Relaxed structures: Fm-3m KCl(100) on I41/amd CaCrO4(100)

7 cells of KCl(100) on 3 of CaCrO4(100), with [013] along [01-1]; the film is strained by +4.0% and −4.4% in the plane and +0.2% along its normal. The learned potential PET-MAD placed the film on the substrate, for up to three pairs of terminations. DFT then relaxed up to 6 Å on each side of the interface, with the rest of the substrate held and the rest of the film rigid, and the same atoms of each slab alone.

The interface (30 Ca, 42 Cl, 30 Cr, 42 K and 120 O atoms), relaxed in r2SCAN+rVV10:
264
Lattice="6.2562 7.2173 0 -12.5123 7.2173 0 0 0 48" pbc="T T F"
O -3.684 3.602 6.604
O 2.572 3.602 6.604
O -10.39 7.202 6.604
O -4.134 7.202 6.604
O 2.122 7.202 6.604
O -3.684 10.819 6.604
O -2.082 1.29 7.778
O 0.521 2.297 7.782
Cr -4.718 3.598 7.835
Cr 1.538 3.598 7.835
O -5.739 4.896 7.791
O 0.517 4.896 7.791
O -8.335 5.907 7.795
O -2.079 5.907 7.795
O 4.177 5.907 7.795
Cr -9.357 7.206 7.834
Cr -3.1 7.206 7.834
Cr 3.156 7.206 7.834
O -8.338 8.507 7.778
O -2.082 8.507 7.778
O -5.735 9.514 7.782
O 0.521 9.514 7.782
Cr -4.718 10.815 7.835
O -5.739 12.114 7.791
Ca -1.618 3.598 7.954
Ca -12.459 7.207 7.954
Ca -6.203 7.207 7.954
Ca 0.053 7.207 7.954
Ca -7.874 10.815 7.954
Ca -1.618 10.815 7.954
O -3.75 3.594 9.174
O 2.506 3.594 9.174
O -10.325 7.213 9.174
O -4.069 7.213 9.174
O 2.188 7.213 9.174
O -3.75 10.811 9.174
O -1.007 3.6 10.183
O -6.808 7.22 10.182
O -0.552 7.22 10.182
O 5.704 7.22 10.182
O -7.263 10.817 10.183
O -1.007 10.817 10.183
O 0.99 2.306 11.492
Ca -3.14 3.607 11.461
Cr -0.006 3.605 11.483
Ca 3.116 3.607 11.461
O -5.269 4.907 11.482
O 0.987 4.907 11.482
O -8.805 5.914 11.482
O -2.548 5.914 11.482
O 3.708 5.914 11.482
Ca -10.934 7.215 11.459
Cr -7.812 7.216 11.482
Ca -4.678 7.215 11.459
Cr -1.556 7.216 11.482
Ca 1.578 7.215 11.459
Cr 4.701 7.216 11.482
O -8.81 8.514 11.486
O -2.554 8.514 11.486
O 3.702 8.514 11.486
O -5.266 9.524 11.492
O 0.99 9.524 11.492
Cr -6.262 10.822 11.483
Ca -3.141 10.824 11.461
Cr -0.006 10.822 11.483
O -5.269 12.124 11.482
O -1.009 3.609 12.776
O -6.811 7.217 12.776
O -0.555 7.217 12.776
O 5.702 7.217 12.776
O -7.266 10.826 12.776
O -1.01 10.826 12.776
O -3.683 3.609 13.765
O 2.574 3.609 13.765
O -10.394 7.217 13.765
O -4.138 7.217 13.765
O 2.119 7.217 13.765
O -3.683 10.826 13.765
Ca 0 0 15.075
O -2.119 1.31 15.075
O 0.554 2.299 15.075
Cr -4.692 3.609 15.075
Ca -1.564 3.609 15.075
Cr 1.564 3.609 15.075
O -5.702 4.918 15.075
O 0.555 4.918 15.075
O -8.375 5.908 15.075
O -2.119 5.908 15.075
O 4.138 5.908 15.075
Cr -9.384 7.217 15.075
Ca -6.256 7.217 15.075
Cr -3.128 7.217 15.075
Ca 0 7.217 15.075
Cr 3.128 7.217 15.075
O -8.375 8.527 15.075
O -2.119 8.527 15.075
O -5.702 9.516 15.075
O 0.554 9.516 15.075
Ca -7.82 10.826 15.075
Cr -4.692 10.826 15.075
Ca -1.564 10.826 15.075
O -5.702 12.135 15.075
O -3.683 3.609 16.384
O 2.574 3.609 16.384
O -10.394 7.217 16.384
O -4.138 7.217 16.384
O 2.119 7.217 16.384
O -3.683 10.826 16.384
O -1.009 3.609 17.374
O -6.811 7.217 17.374
O -0.555 7.217 17.374
O 5.702 7.217 17.374
O -7.266 10.826 17.374
O -1.01 10.826 17.374
Ca -3.137 3.617 18.649
O 0.995 4.918 18.643
O 3.695 5.915 18.648
Ca -10.941 7.216 18.649
O 0.991 2.317 18.678
Cr -0.001 3.62 18.663
Ca 3.117 3.605 18.686
O -5.271 4.912 18.669
O -8.808 5.921 18.674
O -2.552 5.927 18.68
Cr -7.812 7.225 18.674
Ca -4.696 7.217 18.689
Cr -1.554 7.226 18.67
Ca 1.574 7.228 18.685
Cr 4.692 7.212 18.663
O -8.814 8.524 18.652
O -2.55 8.523 18.661
O 3.701 8.516 18.672
O -5.27 9.527 18.667
O 0.993 9.526 18.659
Cr -6.267 10.824 18.671
Ca -3.126 10.833 18.689
Cr -0.009 10.825 18.675
O -5.271 12.124 18.677
O -1 3.64 19.966
O -6.822 7.242 19.981
O -0.54 7.234 19.967
O 5.689 7.199 19.967
O -7.283 10.819 19.967
O -1 10.814 19.981
O -3.739 3.6 20.894
O -10.343 7.259 20.893
O 2.484 3.738 20.994
O 2.205 7.125 20.997
O -4.106 7.306 20.976
O -3.717 10.77 20.977
Cr -4.729 3.622 22.207
Ca -1.636 3.617 22.171
O -2.093 5.914 22.18
Ca -12.445 7.248 22.174
Cr -9.352 7.243 22.206
Ca 0.021 7.203 22.208
Ca -7.845 10.879 22.21
O -5.733 12.167 22.172
O -2.084 1.322 22.294
O 0.516 2.325 22.292
Cr 1.54 3.619 22.338
O -5.741 4.92 22.25
O -8.341 5.944 22.254
Cr -3.109 7.206 22.275
Cr 3.147 7.246 22.34
Ca -6.247 7.255 22.349
O -8.363 8.564 22.275
O 0.538 9.518 22.283
Cr -4.717 10.875 22.274
O -2.105 8.508 22.404
O -5.72 9.573 22.406
Ca -1.58 10.827 22.351
O 0.511 4.906 22.534
O 4.176 5.96 22.54
O -10.38 7.191 23.45
O -3.701 3.681 23.45
O -4.115 7.105 23.545
O -3.714 10.982 23.546
O 2.595 3.5 23.553
O 2.092 7.367 23.555
Cl -6.802 7.426 25.219
Cl -1.039 10.665 25.22
K -3.925 9.045 25.476
K -4.538 5.089 25.575
K -9.563 5.782 25.576
Cl -1.738 6.604 25.676
Cl -6.115 11.489 25.661
K -0.19 3.944 25.949
K 4.842 6.929 25.942
K 0.871 8.176 25.875
K -8.722 9.911 25.876
Cl -2.765 2.445 26.015
Cl -11.348 8.427 26.005
Cl 2.328 5.433 26.105
Cl -3.93 9.046 28.703
Cl -4.82 4.969 28.781
Cl -9.294 5.903 28.78
K -2.09 6.489 28.824
K -6.626 7.485 28.782
K -1.23 10.602 28.78
K -5.769 11.601 28.82
K -2.995 2.374 28.985
Cl -0.339 3.918 29.009
K 2.327 5.436 29.037
Cl 4.992 6.953 29.006
Cl 0.555 8.085 28.952
K -11.121 8.497 28.981
Cl -8.413 10.003 28.952
Cl -3.036 2.343 32.026
K -0.354 3.889 32.026
K -4.823 4.92 32.026
Cl 2.327 5.436 32.026
K -9.292 5.951 32.026
Cl -2.142 6.467 32.026
K 5.008 6.982 32.026
Cl -6.611 7.498 32.026
K 0.539 8.013 32.026
Cl -11.079 8.529 32.026
K -3.929 9.044 32.026
K -8.398 10.075 32.026
Cl -1.248 10.591 32.026
Cl -5.717 11.622 32.026
K -3.036 2.343 35.153
Cl -0.354 3.889 35.153
Cl -4.823 4.92 35.153
K 2.327 5.436 35.153
Cl -9.292 5.951 35.153
K -2.142 6.467 35.153
Cl 5.008 6.982 35.153
K -6.611 7.498 35.153
Cl 0.539 8.013 35.153
K -11.079 8.529 35.153
Cl -3.929 9.044 35.153
Cl -8.398 10.075 35.153
K -1.248 10.591 35.153
K -5.717 11.622 35.153
Cl -3.031 2.349 38.276
K -0.348 3.896 38.278
K -4.817 4.927 38.278
Cl 2.331 5.443 38.276
K -9.285 5.958 38.278
Cl -2.138 6.474 38.276
K 5.015 6.989 38.278
Cl -6.606 7.505 38.276
K 0.546 8.02 38.278
Cl -11.075 8.536 38.276
K -3.923 9.051 38.278
K -8.391 10.082 38.278
Cl -1.244 10.598 38.276
Cl -5.713 11.629 38.276
K -3.037 2.348 41.371
Cl -0.356 3.896 41.397
Cl -4.825 4.927 41.397
K 2.325 5.442 41.371
Cl -9.293 5.958 41.397
K -2.143 6.473 41.371
Cl 5.006 6.989 41.397
K -6.612 7.504 41.371
Cl 0.538 8.02 41.397
K -11.081 8.535 41.371
Cl -3.931 9.051 41.397
Cl -8.4 10.082 41.397
K -1.25 10.597 41.371
K -5.718 11.628 41.371

The strained slab of Fm-3m KCl(100) alone (42 Cl and 42 K atoms), relaxed in r2SCAN+rVV10:
84
Lattice="6.2562 7.2173 0 -12.5123 7.2173 0 0 0 28.8" pbc="T T F"
Cl -3.037 2.366 6.601
K -0.356 3.913 6.622
K -4.825 4.944 6.625
Cl 2.318 5.46 6.591
K -9.296 5.977 6.622
Cl -2.145 6.492 6.603
K 5.002 7.012 6.623
Cl -6.615 7.525 6.599
K 0.534 8.036 6.619
Cl -11.085 8.554 6.601
K -3.934 9.07 6.624
K -8.4 10.098 6.617
Cl -1.251 10.617 6.597
Cl -5.723 11.649 6.603
K -3.041 2.343 9.712
Cl -0.36 3.894 9.718
Cl -4.827 4.925 9.717
K 2.321 5.44 9.71
Cl -9.296 5.959 9.717
K -2.145 6.471 9.713
Cl 5.002 6.988 9.718
K -6.614 7.504 9.714
Cl 0.533 8.021 9.717
K -11.082 8.533 9.714
Cl -3.934 9.051 9.717
Cl -8.402 10.084 9.716
K -1.253 10.596 9.712
K -5.718 11.627 9.714
Cl -3.04 2.344 12.838
K -0.359 3.89 12.838
K -4.828 4.921 12.838
Cl 2.322 5.437 12.838
K -9.297 5.952 12.838
Cl -2.147 6.468 12.838
K 5.003 6.983 12.838
Cl -6.615 7.499 12.838
K 0.534 8.014 12.838
Cl -11.084 8.53 12.838
K -3.934 9.046 12.838
K -8.403 10.076 12.838
Cl -1.253 10.592 12.838
Cl -5.722 11.623 12.838
K -3.04 2.344 15.966
Cl -0.359 3.89 15.966
Cl -4.828 4.921 15.966
K 2.322 5.437 15.966
Cl -9.297 5.952 15.966
K -2.147 6.468 15.966
Cl 5.003 6.983 15.966
K -6.615 7.499 15.966
Cl 0.534 8.014 15.966
K -11.084 8.53 15.966
Cl -3.934 9.046 15.966
Cl -8.403 10.076 15.966
K -1.253 10.592 15.966
K -5.722 11.623 15.966
Cl -3.036 2.35 19.088
K -0.352 3.897 19.09
K -4.821 4.928 19.09
Cl 2.326 5.444 19.088
K -9.29 5.959 19.09
Cl -2.142 6.475 19.088
K 5.01 6.99 19.09
Cl -6.611 7.506 19.088
K 0.541 8.021 19.09
Cl -11.08 8.537 19.088
K -3.927 9.052 19.09
K -8.396 10.083 19.09
Cl -1.249 10.599 19.088
Cl -5.717 11.63 19.088
K -3.042 2.349 22.183
Cl -0.361 3.897 22.209
Cl -4.829 4.928 22.209
K 2.321 5.443 22.183
Cl -9.298 5.959 22.209
K -2.148 6.474 22.183
Cl 5.002 6.99 22.209
K -6.617 7.505 22.183
Cl 0.533 8.021 22.209
K -11.085 8.536 22.183
Cl -3.936 9.052 22.209
Cl -8.404 10.083 22.209
K -1.254 10.598 22.183
K -5.723 11.629 22.183
